Relaxed structures: Pm-3m TlBr(110) on F-43m TiPtSn(110)

4 cells of TlBr(110) on 3 of TiPtSn(110), with [001] along [1-1-2]; the film is strained by −4.3% and −4.3% in the plane and +3.5% along its normal. The learned potential PET-MAD placed the film on the substrate, for up to three pairs of terminations. DFT then relaxed up to 6 Å on each side of the interface, with the rest of the substrate held and the rest of the film rigid, and the same atoms of each slab alone.

The interface (28 Br, 33 Pt, 33 Sn, 33 Ti and 28 Tl atoms), relaxed in r2SCAN+rVV10:
155
Lattice="4.3688 6.1785 0 -8.7377 6.1785 0 0 0 56" pbc="T T F"
Sn 0.004 2.91 6.883
Sn -4.365 9.088 6.883
Sn 0.004 9.088 6.883
Pt -2.181 4.555 7.242
Pt 2.187 4.555 7.242
Ti -4.365 6.031 7.24
Ti 0.003 6.031 7.24
Pt -2.181 10.733 7.242
Ti -4.365 12.209 7.24
Ti -2.183 3.078 9.238
Ti -6.552 9.257 9.238
Ti -2.183 9.257 9.238
Pt -0.001 1.533 9.28
Sn -6.553 6.202 9.315
Sn -2.184 6.202 9.315
Sn 2.184 6.202 9.315
Pt -4.37 7.712 9.28
Pt -0.001 7.712 9.28
Sn 0 3.086 11.451
Pt -2.186 4.632 11.458
Pt 2.183 4.632 11.458
Ti -4.368 6.177 11.472
Ti 0.001 6.177 11.472
Sn -4.369 9.265 11.451
Sn 0 9.265 11.451
Pt -2.186 10.81 11.458
Ti -4.368 12.355 11.472
Pt 0 1.545 13.632
Ti -2.184 3.089 13.632
Ti 2.184 3.089 13.632
Sn -6.553 6.178 13.632
Sn -2.184 6.178 13.632
Sn 2.184 6.179 13.632
Pt -4.369 7.723 13.632
Pt 0 7.723 13.632
Ti -2.184 9.268 13.632
Ti 0 0 15.816
Sn -4.369 3.089 15.816
Sn 0 3.089 15.816
Pt -6.553 4.634 15.816
Pt -2.184 4.634 15.816
Pt 2.184 4.634 15.816
Ti -4.369 6.178 15.816
Ti 0 6.178 15.816
Sn -4.369 9.268 15.816
Pt 0 1.545 18.001
Ti -2.184 3.089 18.001
Ti 2.184 3.089 18.001
Sn -6.553 6.178 18.001
Sn -2.184 6.178 18.001
Sn 2.184 6.179 18.001
Pt -4.369 7.723 18.001
Pt 0 7.723 18.001
Ti -2.184 9.268 18.001
Ti 0 0 20.185
Sn -4.369 3.089 20.185
Sn 0 3.089 20.185
Pt -6.553 4.634 20.185
Pt -2.184 4.634 20.185
Pt 2.184 4.634 20.185
Ti -4.369 6.178 20.185
Ti 0 6.178 20.185
Sn -4.369 9.268 20.185
Pt 0 1.545 22.37
Ti -2.184 3.089 22.37
Ti 2.184 3.089 22.37
Sn -6.553 6.178 22.37
Sn -2.184 6.178 22.37
Sn 2.184 6.179 22.37
Pt -4.369 7.723 22.37
Pt 0 7.723 22.37
Ti -2.184 9.268 22.37
Sn -4.36 3.103 24.542
Pt -6.55 4.639 24.535
Pt -2.173 4.644 24.548
Ti -4.367 6.184 24.539
Ti 0.011 6.181 24.549
Sn -4.372 9.277 24.548
Ti 0.002 0.002 24.551
Sn 0.013 3.09 24.557
Pt 2.189 4.647 24.556
Pt 0.027 1.532 26.735
Ti -2.163 3.142 26.745
Sn -6.536 6.211 26.676
Sn 2.21 6.228 26.716
Sn -2.191 6.268 26.67
Pt -4.383 7.738 26.726
Pt 0.025 7.712 26.694
Ti -2.18 9.285 26.732
Ti 2.197 3.135 26.781
Pt -2.167 4.696 28.732
Pt -2.167 10.728 28.717
Pt 2.216 4.624 28.802
Ti 0.014 6.125 28.892
Ti -4.389 6.204 28.945
Sn 0.089 9.202 28.907
Ti -4.315 12.296 28.939
Sn -0.046 3.016 28.959
Sn -4.352 9.137 29.035
Br -6.59 6.479 30.581
Br 3.324 5.985 31.3
Br -3.45 5.929 31.389
Br -0.1 6.206 31.378
Tl -2.136 2.888 31.543
Tl 1.336 3.324 31.572
Tl -1.186 9.371 31.554
Tl -4.28 8.955 32.164
Tl 0.012 1.451 34.491
Tl -4.403 4.599 34.65
Br -1.125 4.56 34.676
Tl -2.084 7.579 34.684
Br 1.098 7.676 34.714
Br -3.314 10.788 34.72
Tl 2.111 4.634 34.768
Br -5.507 7.628 34.785
Tl -2.192 3.037 37.537
Br 1.084 3.037 37.537
Tl -6.561 6.126 37.537
Br -3.285 6.126 37.537
Tl -0.008 6.126 37.537
Br 3.269 6.126 37.537
Tl -4.377 9.215 37.537
Br -1.1 9.215 37.537
Tl -0.008 1.492 40.428
Tl -4.377 4.582 40.428
Br -1.1 4.582 40.428
Tl 2.176 4.582 40.428
Br -5.469 7.671 40.428
Tl -2.192 7.671 40.428
Br 1.084 7.671 40.428
Br -3.285 10.76 40.428
Tl -2.192 3.037 43.32
Br 1.084 3.037 43.32
Tl -6.561 6.126 43.32
Br -3.285 6.126 43.32
Tl -0.008 6.126 43.32
Br 3.269 6.126 43.32
Tl -4.377 9.215 43.32
Br -1.1 9.215 43.32
Tl -0.008 1.496 46.249
Tl -4.377 4.585 46.249
Tl 2.176 4.585 46.249
Tl -2.193 7.674 46.249
Br -1.102 4.586 46.258
Br -5.471 7.676 46.258
Br 1.082 7.676 46.258
Br -3.286 10.765 46.258
Tl -2.194 3.037 49.063
Br 1.079 3.04 49.089
Tl -6.563 6.126 49.063
Br -3.29 6.129 49.089
Tl -0.009 6.126 49.063
Br 3.263 6.129 49.089
Tl -4.378 9.215 49.063
Br -1.106 9.218 49.089

The strained slab of Pm-3m TlBr(110) alone (28 Br and 28 Tl atoms), relaxed in r2SCAN+rVV10:
56
Lattice="4.3688 6.1785 0 -8.7377 6.1785 0 0 0 32" pbc="T T F"
Tl -7.184 5.208 6.981
Tl -0.642 5.208 6.988
Br 0.914 2.03 7.457
Br -4.15 5.629 7.466
Br 2.398 5.618 7.469
Br -1.266 8.222 7.465
Tl -2.585 2.456 7.698
Tl -4.778 8.64 7.7
Br -1.037 4.629 10.115
Br -3.223 10.804 10.114
Tl 0.139 1.494 10.494
Tl -4.386 4.714 10.507
Tl 2.164 4.714 10.512
Tl -2.042 7.678 10.5
Br -5.396 7.757 10.676
Br 1.155 7.758 10.675
Tl -2.155 3.066 13.467
Br 1.121 3.066 13.467
Tl -6.524 6.155 13.467
Br -3.247 6.155 13.467
Tl 0.029 6.155 13.467
Br 3.306 6.155 13.467
Tl -4.34 9.245 13.467
Br -1.063 9.245 13.467
Tl 0.029 1.522 16.358
Tl -4.34 4.611 16.358
Br -1.063 4.611 16.358
Tl 2.213 4.611 16.358
Br -5.432 7.7 16.358
Tl -2.155 7.7 16.358
Br 1.121 7.7 16.358
Br -3.248 10.789 16.358
Tl -2.155 3.066 19.25
Br 1.121 3.066 19.25
Tl -6.524 6.155 19.25
Br -3.247 6.155 19.25
Tl 0.029 6.155 19.25
Br 3.306 6.155 19.25
Tl -4.34 9.245 19.25
Br -1.063 9.245 19.25
Tl 0.029 1.525 22.179
Tl -4.34 4.614 22.179
Br -1.065 4.616 22.188
Tl 2.213 4.614 22.179
Br -5.434 7.705 22.188
Tl -2.155 7.704 22.179
Br 1.119 7.705 22.188
Br -3.249 10.794 22.188
Tl -2.157 3.066 24.993
Br 1.116 3.069 25.019
Tl -6.526 6.155 24.993
Br -3.253 6.158 25.019
Tl 0.028 6.155 24.993
Br 3.3 6.158 25.019
Tl -4.341 9.245 24.993
Br -1.068 9.248 25.019
